Relaxed structures from a DFT study of interstitial H in amorphous In-Ga-Zn oxide (In:Ga:Zn = 3:1:1)

They can include metastable forms and reference structures, such as a clean host or a free molecule. Learned potentials proposed many of the starting structures, and made any amorphous part.

A periodic cell (Ga14HIn42O98Zn14, charge +1), relaxed in HSE06:
169
Lattice="13.0071 0 0 0 13.0071 0 0 0 13.0071" pbc="T T T"
O 3.185 5.824 0.044
O 2.242 8.488 0.014
O 8.125 8.268 0.243
O 6.317 10.454 0.203
O 3.61 11.227 0.208
O 11.786 0.835 0.316
O 10.351 5.696 0.488
Zn 8.282 10.213 0.515
Ga 5.021 5.969 0.554
Ga 11.631 7.049 0.597
Zn 11.459 10.306 0.582
O 6.926 5.438 0.747
Ga 1.802 6.822 0.707
O 8.94 0.539 0.939
Ga 8.059 2.139 0.871
In 3.292 3.418 0.937
In 1.809 10.324 0.903
In 12.71 2.546 0.963
O 1.272 3.84 1.063
O 5.423 7.669 1.246
O 1.542 12.579 1.249
Ga 3.218 0.359 1.377
Ga 5.04 10.948 1.38
O 6.306 2.194 1.505
O 11.996 8.677 1.472
H 8.548 12.191 1.834
Zn 10.669 0.448 1.944
O 4.509 4.774 2.027
In 7.451 7.243 1.958
O 11.566 11.7 2.084
O 8.651 3.328 2.222
O 8.536 11.269 2.201
O 4.764 12.642 2.188
O 11.784 3.704 2.378
In 6.579 4.149 2.364
In 10.091 4.99 2.435
O 1.8 6.669 2.512
O 3.419 1.94 2.588
O 11.909 6.408 2.645
O 1.176 10.105 2.812
O 4.456 10.1 2.87
In 0.427 5.029 2.96
O 9.14 6.757 3
O 0.306 1.555 3.093
In 0.464 12.141 3.144
Ga 12.197 8.136 3.226
In 5.512 1.366 3.272
In 3.501 5.848 3.497
O 6.476 5.975 3.463
O 7.474 9.009 3.492
Zn 10.521 11.032 3.543
O 10.388 1.161 3.732
Ga 2.022 1.711 3.833
O 2.102 4.225 3.871
O 2.289 12.853 3.854
O 7.245 0.385 4.083
In 5.502 8.728 4.138
Zn 2.118 8.99 4.135
O 10.9 9.203 4.085
In 7.521 11.263 4.07
In 8.643 2.339 4.205
In 11.847 2.673 4.248
O 6.561 3.115 4.252
In 3.939 11.681 4.34
O 3.679 7.776 4.404
O 9.924 4.077 4.451
In 9.155 8.115 4.552
O 0.291 8.165 4.766
O 12.226 11.734 4.803
O 12.54 4.597 5.013
O 4.752 0.58 5.148
O 5.786 10.658 5.125
O 9.312 11.504 5.065
In 6.315 5.139 5.312
Zn 10.836 0.017 5.448
O 4.233 5.235 5.357
O 2.72 10.395 5.354
O 1.96 2.089 5.625
Ga 10.855 5.156 5.644
In 12.361 9.896 5.696
O 10.431 6.934 5.75
O 6.104 7.417 5.847
In 2.16 4.302 5.954
O 11.831 1.726 6.1
In 6.81 0.785 6.181
O 8.694 1.672 6.188
O 8.557 8.995 6.43
O 1.969 6.358 6.475
In 3.957 7.061 6.51
In 3.607 1.31 6.792
Ga 0.57 7.428 6.759
O 7.035 4.351 7.005
Zn 5.513 10.707 7.084
Zn 0.414 1.926 7.165
Ga 7.234 7.909 7.204
O 0.695 9.193 7.157
O 10.978 9.973 7.243
In 9.095 11.131 7.187
O 3.592 3.473 7.311
O 10.442 4.489 7.329
In 2.381 10.475 7.378
O 7.059 12.065 7.363
O 10.538 12.726 7.462
In 10.287 1.898 7.594
O 0.849 3.941 7.621
In 10.259 7.942 7.621
O 4.049 11.984 7.635
O 5.566 1.588 7.695
O 3.676 8.821 7.704
O 8.439 6.818 8.046
O 12.264 6.846 7.974
O 0.918 11.854 8.014
O 5.013 6.187 8.201
O 6.297 9.159 8.231
Zn 12.007 11.564 8.191
O 2.022 1.414 8.266
In 5.415 3.974 8.272
In 12.128 4.603 8.517
In 8.49 4.796 8.509
O 12.025 2.397 8.853
O 9.25 2.916 9.033
In 2.273 3.336 9.033
In 5.583 12.949 9.013
O 8.778 10.762 9.243
In 4.695 7.897 9.3
In 1.833 12.875 9.61
O 10.303 8.364 9.674
Ga 7.186 10.044 9.651
O 6.918 4.007 9.803
O 4.182 3.396 9.913
O 11.931 11.046 10.059
O 5.877 11.218 10.119
O 3.001 6.882 10.178
In 12.114 7.46 10.259
O 3.845 0.178 10.375
O 11.911 5.412 10.403
Zn 10.221 10.304 10.439
In 8.164 2.059 10.486
O 0.775 8.62 10.537
O 2.137 10.955 10.494
O 6.41 1.064 10.642
O 7.317 8.598 10.749
In 11.757 1.7 10.794
O 1.797 4.186 10.817
Ga 0.403 10.401 10.834
O 9.878 0.844 10.863
O 8.898 5.609 10.908
O 0.497 0.611 11.015
In 3.687 5.147 11.093
O 4.269 9.057 11.071
Ga 2.485 8.275 11.208
In 4.115 11.208 11.207
In 4.694 1.948 11.408
In 9.1 7.62 11.411
In 7.063 4.828 11.72
O 5.533 6.389 11.674
Zn 0.296 4.718 11.818
Zn 10.431 4.73 11.819
O 11.862 3.343 12.109
O 11.063 7.956 12.055
O 8.192 3.071 12.305
O 4.852 3.833 12.436
In 6.006 8.487 12.383
O 9.867 10.817 12.439
Zn 9.782 12.751 12.37
O 0.167 10.79 12.64
Zn 0.333 12.789 12.736
O 0.234 6.339 12.911
O 3.379 1.514 12.963

A periodic cell (Ga14HIn42O98Zn14, charge +1), relaxed in r2SCAN:
169
Lattice="13.0071 0 0 0 13.0071 0 0 0 13.0071" pbc="T T T"
O 3.137 5.796 0.035
O 3.655 11.245 0.209
O 8.155 8.368 0.262
O 6.425 10.523 0.316
O 10.299 5.745 0.488
Ga 4.985 6.039 0.528
Ga 11.62 7.07 0.634
Zn 11.532 10.33 0.613
O 6.905 5.511 0.723
Ga 1.784 6.858 0.691
Zn 8.405 10.353 0.684
O 8.941 0.661 0.786
Ga 8.058 2.217 0.854
In 3.236 3.451 0.912
In 1.867 10.31 0.945
In 12.573 2.363 0.992
O 1.163 3.752 0.987
O 5.391 7.731 1.232
O 1.566 12.584 1.239
Ga 3.233 0.373 1.369
Ga 5.071 10.978 1.413
O 6.291 2.247 1.485
O 12.053 8.686 1.522
O 4.479 4.801 1.988
In 7.455 7.304 1.951
O 11.584 11.753 2.083
Zn 10.012 0.011 2.212
O 8.612 3.389 2.239
O 4.769 12.664 2.223
In 6.543 4.214 2.337
O 11.732 3.659 2.358
In 10.083 4.999 2.444
O 8.875 11.239 2.371
O 1.781 6.676 2.5
O 3.41 1.962 2.572
O 11.901 6.388 2.661
In 0.422 4.967 2.867
O 1.189 10.112 2.853
O 4.409 10.103 2.868
O 9.097 6.725 3.045
O 0.275 1.537 3.062
In 0.427 12.178 3.119
In 5.505 1.412 3.259
Ga 12.269 8.107 3.27
O 6.365 6.073 3.42
In 3.503 5.874 3.494
O 7.48 8.998 3.492
Zn 10.551 10.9 3.538
O 10.281 1.119 3.813
Ga 2.004 1.73 3.806
O 2.115 4.209 3.811
O 2.269 12.868 3.868
In 7.6 11.28 4.012
O 7.272 0.453 4.087
In 5.506 8.741 4.132
In 8.598 2.376 4.216
In 11.797 2.637 4.235
Zn 2.14 9.009 4.168
O 10.968 9.146 4.167
O 6.525 3.21 4.258
O 3.682 7.788 4.443
In 3.928 11.693 4.35
O 9.94 4.069 4.481
In 9.181 8.096 4.579
O 0.353 8.144 4.818
O 12.23 11.724 4.814
O 12.582 4.559 5.004
O 4.752 0.606 5.146
O 5.827 10.699 5.111
O 9.324 11.539 5.153
In 6.297 5.215 5.279
O 4.228 5.238 5.365
O 2.759 10.381 5.41
Zn 10.845 12.973 5.476
O 1.909 2.111 5.596
Ga 10.902 5.127 5.683
O 10.469 6.905 5.785
In 12.444 9.919 5.755
In 2.065 4.304 5.917
O 6.159 7.39 5.855
O 11.787 1.717 6.103
In 6.771 0.734 6.173
O 8.466 2.002 6.322
O 8.607 8.995 6.449
O 1.979 6.332 6.522
In 3.959 7.051 6.555
H 7.631 3.405 6.681
In 3.586 1.365 6.76
Ga 0.573 7.398 6.795
O 7.173 4.269 6.95
Zn 5.516 10.684 7.079
Zn 0.367 1.904 7.172
Ga 7.277 7.921 7.212
O 0.734 9.152 7.234
In 9.109 11.125 7.228
O 3.557 3.511 7.299
O 11.023 10.002 7.287
O 10.454 4.433 7.358
O 7.05 12.082 7.42
In 2.423 10.425 7.452
O 10.503 12.782 7.495
In 10.262 1.959 7.628
O 0.806 3.924 7.613
O 5.552 1.637 7.692
In 10.313 7.957 7.653
O 4.072 11.961 7.667
O 3.765 8.789 7.767
O 0.906 11.848 7.941
O 12.271 6.815 8.018
O 8.468 6.817 8.05
O 2.011 1.41 8.207
O 5.135 6.138 8.166
O 6.352 9.184 8.224
Zn 11.995 11.62 8.216
In 5.385 3.923 8.285
In 12.125 4.578 8.599
In 8.569 4.884 8.743
O 12.045 2.363 8.875
In 2.213 3.316 9.042
In 5.617 12.955 9.014
O 9.272 2.961 9.142
O 8.826 10.757 9.286
In 4.853 7.83 9.371
In 1.894 12.837 9.522
O 10.327 8.376 9.715
Ga 7.224 10.051 9.674
O 6.865 4.077 9.76
O 4.124 3.362 9.917
O 3.05 6.896 10.123
O 11.971 11.09 10.082
O 5.936 11.234 10.165
In 12.129 7.427 10.331
O 3.874 0.179 10.364
O 2.187 10.882 10.382
O 11.848 5.385 10.477
O 0.801 8.592 10.535
Zn 10.263 10.343 10.516
O 6.432 1.097 10.631
In 8.267 1.947 10.574
O 7.28 8.542 10.712
O 9.94 0.727 10.784
In 11.825 1.63 10.836
O 1.721 4.24 10.801
Ga 0.439 10.378 10.817
O 8.876 5.633 10.899
O 0.67 0.652 10.952
In 3.648 5.144 11.072
O 4.319 9.07 11.087
Ga 2.536 8.293 11.168
In 4.133 11.213 11.193
In 4.706 1.947 11.415
In 9.117 7.657 11.458
O 5.492 6.439 11.638
In 6.989 4.835 11.706
Zn 10.377 4.688 11.863
Zn 0.275 4.624 11.966
O 11.084 8.014 12.109
O 11.791 3.314 12.16
O 8.227 3.157 12.285
O 4.876 3.859 12.408
In 6.055 8.589 12.421
Zn 10.045 12.796 12.447
O 9.957 10.838 12.481
O 0.254 10.764 12.63
Zn 0.481 12.762 12.635
O 0.209 6.338 12.93
O 11.836 0.709 13.005
O 3.376 1.532 12.955
O 2.292 8.491 13

A periodic cell (Ga14HIn42O98Zn14, charge +1), relaxed in HSE06:
169
Lattice="13.0071 0 0 0 13.0071 0 0 0 13.0071" pbc="T T T"
O 11.871 0.745 0.005
O 3.15 5.8 0.047
O 3.67 11.216 0.19
O 8.164 8.347 0.268
O 6.426 10.502 0.314
O 10.324 5.728 0.503
Ga 5.002 6.029 0.537
Ga 11.626 7.062 0.626
Zn 11.542 10.338 0.623
O 6.912 5.487 0.73
Ga 1.793 6.853 0.7
Zn 8.403 10.347 0.682
O 8.956 0.674 0.793
Ga 8.053 2.215 0.863
In 3.247 3.453 0.922
In 1.883 10.325 0.921
In 12.583 2.395 0.995
O 1.183 3.745 1.027
O 5.42 7.718 1.23
O 1.586 12.591 1.231
Ga 3.233 0.4 1.381
Ga 5.077 10.988 1.398
O 6.297 2.238 1.513
O 12.018 8.672 1.527
O 4.481 4.805 2.003
In 7.466 7.288 1.952
O 11.576 11.76 2.091
Zn 9.989 0.012 2.24
O 8.613 3.384 2.243
O 4.765 12.676 2.206
In 6.546 4.201 2.342
O 11.732 3.654 2.371
O 8.86 11.235 2.389
In 10.084 4.995 2.451
O 1.779 6.665 2.501
O 3.401 1.965 2.59
O 11.907 6.371 2.668
O 1.212 10.132 2.818
In 0.417 4.963 2.884
O 4.447 10.129 2.871
O 9.118 6.734 3.033
O 0.268 1.536 3.083
In 0.427 12.166 3.107
In 5.508 1.404 3.272
Ga 12.233 8.086 3.268
O 6.425 6.034 3.422
In 3.484 5.871 3.491
O 7.477 8.978 3.505
Zn 10.543 10.886 3.535
O 10.267 1.126 3.833
Ga 1.993 1.707 3.817
O 2.098 4.241 3.844
O 2.261 12.855 3.865
In 7.606 11.278 4.033
O 7.258 0.439 4.107
In 5.508 8.759 4.134
Zn 2.135 9.015 4.148
In 8.589 2.38 4.226
In 11.785 2.634 4.241
O 10.94 9.128 4.166
O 6.52 3.193 4.256
In 3.934 11.699 4.335
O 3.697 7.788 4.413
O 9.924 4.066 4.482
In 9.159 8.079 4.584
O 0.338 8.16 4.792
O 12.234 11.704 4.804
O 12.547 4.544 5.014
O 4.738 0.602 5.147
O 5.842 10.703 5.107
O 9.323 11.526 5.165
In 6.284 5.208 5.27
O 4.227 5.248 5.352
O 2.792 10.377 5.386
Zn 10.858 12.966 5.48
O 1.925 2.122 5.599
Ga 10.876 5.12 5.69
In 12.404 9.898 5.733
O 10.438 6.895 5.793
O 6.153 7.388 5.848
In 2.073 4.312 5.931
O 11.78 1.726 6.114
In 6.767 0.74 6.181
O 8.456 1.999 6.316
O 1.973 6.344 6.497
In 3.955 7.057 6.52
O 8.593 8.979 6.457
H 7.596 3.412 6.683
In 3.593 1.399 6.755
Ga 0.578 7.413 6.788
O 7.139 4.269 6.941
Zn 5.538 10.705 7.074
Zn 0.366 1.928 7.18
Ga 7.258 7.911 7.217
O 0.731 9.172 7.186
In 9.116 11.127 7.231
O 3.564 3.528 7.304
O 11.013 9.989 7.276
O 10.445 4.451 7.381
In 2.424 10.435 7.408
O 7.056 12.093 7.418
O 10.51 12.776 7.497
In 10.251 1.948 7.629
O 0.822 3.933 7.63
In 10.287 7.951 7.649
O 5.534 1.624 7.684
O 3.715 8.77 7.74
O 4.078 11.93 7.686
O 8.452 6.804 8.049
O 12.274 6.833 7.999
O 0.929 11.838 7.957
O 5.102 6.162 8.148
O 2.027 1.419 8.211
O 6.327 9.167 8.236
Zn 12.012 11.594 8.215
In 5.376 3.966 8.294
In 12.131 4.592 8.58
In 8.559 4.88 8.747
O 12.015 2.392 8.881
In 2.233 3.319 9.046
In 5.603 12.957 9.013
O 9.182 2.922 9.093
In 4.783 7.848 9.329
O 8.812 10.745 9.27
In 1.912 12.836 9.517
O 10.322 8.363 9.704
Ga 7.21 10.047 9.672
O 6.841 4.164 9.753
O 4.136 3.373 9.918
O 11.974 11.051 10.073
O 3.049 6.883 10.152
O 5.936 11.243 10.163
In 12.126 7.449 10.302
O 3.879 0.176 10.369
O 11.887 5.408 10.449
O 2.185 10.903 10.415
O 0.805 8.592 10.543
Zn 10.25 10.353 10.511
O 6.426 1.123 10.601
In 8.281 1.914 10.588
O 7.313 8.571 10.74
O 9.971 0.75 10.804
In 11.85 1.649 10.838
O 1.754 4.225 10.805
Ga 0.448 10.378 10.823
O 0.66 0.635 10.925
O 8.894 5.627 10.908
In 3.664 5.141 11.095
O 4.321 9.059 11.07
Ga 2.536 8.283 11.185
In 4.137 11.202 11.181
In 4.707 1.952 11.41
In 9.119 7.652 11.457
In 7.004 4.837 11.713
O 5.505 6.425 11.666
Zn 0.297 4.649 11.936
Zn 10.429 4.729 11.853
O 11.824 3.329 12.146
O 11.085 7.974 12.087
O 8.171 3.123 12.276
O 4.861 3.85 12.416
In 6.066 8.57 12.419
O 9.963 10.847 12.486
Zn 10.078 12.813 12.467
O 0.259 10.77 12.633
Zn 0.495 12.772 12.629
O 0.221 6.331 12.945
O 3.398 1.545 12.965
O 2.284 8.489 13.005

A periodic cell (Ga14HIn42O98Zn14, charge -1), relaxed in r2SCAN:
169
Lattice="13.0071 0 0 0 13.0071 0 0 0 13.0071" pbc="T T T"
O 11.782 0.731 0.01
O 3.138 5.815 0.031
O 2.302 8.542 0.019
O 6.35 10.524 0.15
O 8.137 8.357 0.277
O 3.705 11.376 0.297
O 10.324 5.726 0.487
Ga 4.994 6.003 0.524
Ga 11.619 7.071 0.636
Zn 11.512 10.352 0.634
O 6.913 5.493 0.733
Ga 1.802 6.893 0.693
Zn 8.347 10.362 0.667
O 8.895 0.625 0.793
Ga 8.04 2.199 0.86
In 3.222 3.46 0.912
In 12.566 2.376 0.997
O 1.15 3.773 0.973
In 1.945 10.361 1.009
O 5.385 7.698 1.241
Ga 3.231 0.37 1.31
O 1.548 12.614 1.277
O 6.268 2.237 1.477
O 11.99 8.689 1.533
Ga 5.195 11.025 1.523
O 4.475 4.795 1.994
In 7.434 7.291 1.979
O 11.65 11.779 2.075
O 8.608 3.366 2.245
Zn 10.059 13.002 2.169
O 9.034 11.16 2.32
O 4.642 12.709 2.319
O 11.732 3.67 2.362
In 6.544 4.197 2.353
In 10.071 4.983 2.436
H 6.549 11.334 2.447
O 1.792 6.689 2.498
O 3.365 1.987 2.563
O 11.909 6.392 2.662
O 4.25 10.072 2.821
In 0.424 4.979 2.877
O 1.129 10.098 2.863
O 9.108 6.715 3.037
O 0.272 1.565 3.062
In 0.423 12.187 3.162
In 5.484 1.422 3.28
Ga 12.268 8.112 3.27
O 6.37 6.031 3.449
In 3.521 5.885 3.498
O 7.46 8.937 3.505
Zn 10.588 10.885 3.523
O 10.3 1.118 3.768
Ga 1.996 1.734 3.817
O 2.114 4.237 3.82
In 7.595 11.336 3.899
O 2.206 12.882 3.988
O 7.274 0.517 4.097
In 5.465 8.802 4.13
Zn 2.142 9.017 4.147
In 11.789 2.634 4.241
O 10.969 9.132 4.189
In 8.594 2.362 4.255
O 6.511 3.192 4.258
In 3.91 11.708 4.332
O 9.936 4.059 4.476
O 3.667 7.792 4.452
In 9.159 8.102 4.572
O 0.35 8.128 4.824
O 12.179 11.717 4.827
O 12.572 4.566 4.997
O 5.772 10.703 5.115
O 9.275 11.52 5.127
O 4.749 0.613 5.168
In 6.311 5.188 5.32
O 4.215 5.24 5.374
O 2.713 10.403 5.394
Zn 10.757 12.988 5.457
O 1.912 2.133 5.611
Ga 10.895 5.133 5.665
O 10.435 6.901 5.781
In 12.423 9.908 5.755
In 2.106 4.312 5.929
O 6.106 7.428 5.872
O 11.813 1.698 6.103
In 6.805 0.769 6.195
O 8.673 1.713 6.27
O 1.979 6.339 6.547
O 8.594 8.989 6.457
In 3.965 7.06 6.559
In 3.587 1.334 6.782
Ga 0.568 7.404 6.786
O 7.059 4.364 7.001
Zn 5.505 10.703 7.064
Zn 0.39 1.912 7.167
Ga 7.255 7.919 7.213
O 0.722 9.159 7.23
In 9.088 11.12 7.205
O 3.562 3.485 7.307
O 10.465 4.45 7.338
O 11.01 9.982 7.293
In 2.413 10.445 7.429
O 7.035 12.076 7.425
O 10.54 12.726 7.503
In 10.293 1.896 7.648
O 0.813 3.932 7.621
O 5.561 1.622 7.713
In 10.288 7.946 7.656
O 4.046 11.991 7.672
O 3.739 8.823 7.754
O 12.264 6.823 8.012
O 0.921 11.819 8.035
O 8.45 6.833 8.079
O 2.012 1.396 8.243
O 5.029 6.164 8.244
O 6.335 9.19 8.23
Zn 12.001 11.583 8.235
In 5.416 3.939 8.254
In 8.496 4.81 8.539
In 12.115 4.572 8.596
O 12.066 2.354 8.886
In 2.233 3.32 9.043
In 5.621 12.954 9.022
O 9.324 2.98 9.12
O 8.825 10.755 9.272
In 4.803 7.891 9.367
In 1.925 12.828 9.588
O 10.333 8.385 9.716
Ga 7.226 10.048 9.671
O 6.903 3.998 9.797
O 4.152 3.398 9.908
O 11.969 11.102 10.118
O 5.935 11.232 10.144
O 3.013 6.956 10.17
In 12.135 7.442 10.321
O 3.899 0.186 10.396
In 8.231 2.037 10.534
O 11.89 5.396 10.475
Zn 10.257 10.337 10.511
O 2.218 10.895 10.531
O 0.782 8.635 10.55
O 6.444 1.084 10.661
O 7.295 8.546 10.713
O 9.904 0.776 10.776
In 11.815 1.627 10.85
O 1.746 4.244 10.806
O 8.892 5.644 10.904
Ga 0.44 10.417 10.879
O 0.651 0.626 10.996
In 3.66 5.187 11.053
O 4.323 9.1 11.105
Ga 2.523 8.379 11.189
In 4.217 11.244 11.302
In 4.73 1.988 11.409
In 9.114 7.658 11.459
O 5.507 6.438 11.642
In 7.039 4.865 11.697
Zn 10.395 4.708 11.832
Zn 0.3 4.641 11.977
O 11.083 8.001 12.103
O 11.808 3.328 12.153
O 8.227 3.156 12.305
O 4.859 3.892 12.418
In 6.048 8.557 12.42
Zn 9.968 12.799 12.406
O 9.943 10.841 12.46
O 0.263 10.76 12.696
Zn 0.418 12.75 12.695
O 3.373 1.56 12.93
O 0.226 6.369 12.931

A periodic cell (Ga14HIn42O98Zn14, charge -1), relaxed in HSE06:
169
Lattice="13.0071 0 0 0 13.0071 0 0 0 13.0071" pbc="T T T"
O 11.814 0.767 0.017
O 3.149 5.833 0.04
O 2.288 8.54 0.026
O 6.363 10.497 0.172
O 8.149 8.338 0.286
O 3.722 11.342 0.283
O 10.355 5.717 0.511
Ga 5.007 5.991 0.528
Ga 11.63 7.069 0.633
Zn 11.525 10.353 0.635
O 6.912 5.468 0.737
Ga 1.808 6.889 0.709
Zn 8.354 10.351 0.672
O 8.914 0.643 0.796
Ga 8.032 2.199 0.867
In 3.23 3.454 0.928
In 12.572 2.405 1.002
O 1.167 3.766 1.005
In 1.953 10.377 0.978
O 5.409 7.684 1.229
Ga 3.227 0.391 1.333
O 1.56 12.62 1.264
O 6.272 2.225 1.507
O 11.974 8.678 1.544
Ga 5.202 11.025 1.519
O 4.47 4.799 2.007
In 7.439 7.276 1.979
O 11.65 11.78 2.077
O 8.605 3.364 2.247
Zn 10.051 13.003 2.184
O 9.033 11.164 2.332
O 4.637 12.711 2.314
O 11.731 3.667 2.376
In 6.541 4.184 2.356
In 10.068 4.98 2.445
H 6.563 11.387 2.443
O 1.785 6.677 2.505
O 3.355 1.987 2.581
O 11.912 6.375 2.678
O 1.169 10.125 2.83
O 4.288 10.084 2.835
In 0.416 4.973 2.898
O 9.115 6.716 3.033
O 0.265 1.568 3.081
In 0.426 12.172 3.148
In 5.49 1.409 3.295
Ga 12.233 8.088 3.277
O 6.413 6 3.449
In 3.5 5.885 3.496
O 7.452 8.918 3.506
Zn 10.584 10.869 3.518
O 10.29 1.121 3.781
Ga 1.985 1.712 3.829
O 2.096 4.267 3.852
In 7.593 11.346 3.901
O 2.198 12.868 3.978
O 7.266 0.517 4.125
In 5.471 8.819 4.141
Zn 2.146 9.03 4.132
In 11.776 2.629 4.248
O 10.94 9.113 4.188
In 8.586 2.362 4.261
O 6.507 3.18 4.255
In 3.917 11.714 4.319
O 3.681 7.792 4.43
O 9.919 4.053 4.479
In 9.134 8.089 4.577
O 0.336 8.149 4.805
O 12.181 11.693 4.812
O 12.537 4.55 5.006
O 5.79 10.71 5.113
O 9.263 11.508 5.136
O 4.736 0.609 5.169
In 6.29 5.178 5.305
O 4.208 5.251 5.363
O 2.753 10.4 5.381
Zn 10.763 12.973 5.452
O 1.934 2.143 5.615
Ga 10.871 5.128 5.666
In 12.386 9.888 5.739
O 10.404 6.893 5.784
In 2.121 4.322 5.944
O 6.099 7.43 5.868
O 11.811 1.698 6.111
In 6.813 0.772 6.212
O 8.674 1.709 6.264
O 1.975 6.351 6.528
In 3.962 7.069 6.531
O 8.578 8.97 6.466
In 3.602 1.366 6.778
Ga 0.575 7.422 6.786
O 7.021 4.368 6.986
Zn 5.527 10.729 7.058
Zn 0.397 1.936 7.163
Ga 7.234 7.907 7.224
O 0.719 9.182 7.192
In 9.091 11.109 7.203
O 3.571 3.505 7.316
O 10.998 9.959 7.281
O 10.457 4.483 7.357
In 2.416 10.456 7.399
O 7.043 12.087 7.434
O 10.548 12.707 7.498
In 10.293 1.858 7.649
O 0.828 3.941 7.635
O 5.55 1.607 7.705
In 10.264 7.932 7.654
O 3.689 8.801 7.742
O 4.055 11.964 7.69
O 12.268 6.841 7.994
O 0.941 11.82 8.033
O 8.434 6.814 8.075
O 2.03 1.409 8.243
O 5.016 6.191 8.222
O 6.311 9.177 8.245
Zn 12.019 11.555 8.228
In 5.408 3.986 8.27
In 8.481 4.785 8.486
In 12.12 4.585 8.578
O 12.034 2.384 8.891
O 9.236 2.927 9.047
In 2.252 3.325 9.044
In 5.604 12.956 9.026
In 4.744 7.901 9.338
O 8.81 10.741 9.257
In 1.93 12.835 9.577
O 10.329 8.371 9.707
Ga 7.209 10.048 9.674
O 6.904 4.069 9.786
O 4.164 3.409 9.911
O 11.977 11.056 10.1
O 3.016 6.931 10.192
O 5.931 11.243 10.157
In 12.132 7.46 10.299
O 3.893 0.186 10.399
O 11.929 5.417 10.448
In 8.232 2.029 10.537
Zn 10.247 10.343 10.501
O 2.211 10.921 10.536
O 6.429 1.114 10.631
O 0.793 8.626 10.556
O 7.324 8.576 10.743
O 9.924 0.813 10.793
O 1.771 4.224 10.808
In 11.831 1.654 10.853
O 8.917 5.657 10.947
Ga 0.451 10.408 10.875
O 0.632 0.614 10.965
In 3.668 5.174 11.08
O 4.316 9.087 11.093
Ga 2.524 8.347 11.21
In 4.2 11.235 11.286
In 4.723 1.99 11.41
In 9.121 7.665 11.467
In 7.071 4.885 11.695
O 5.52 6.418 11.656
Zn 10.447 4.755 11.832
Zn 0.325 4.659 11.959
O 11.836 3.346 12.144
O 11.093 7.978 12.09
O 8.164 3.13 12.296
O 4.82 3.876 12.436
In 6.059 8.548 12.419
Zn 9.985 12.816 12.413
O 9.95 10.852 12.458
O 0.269 10.767 12.686
Zn 0.427 12.762 12.683
O 3.391 1.559 12.945
O 0.237 6.362 12.948
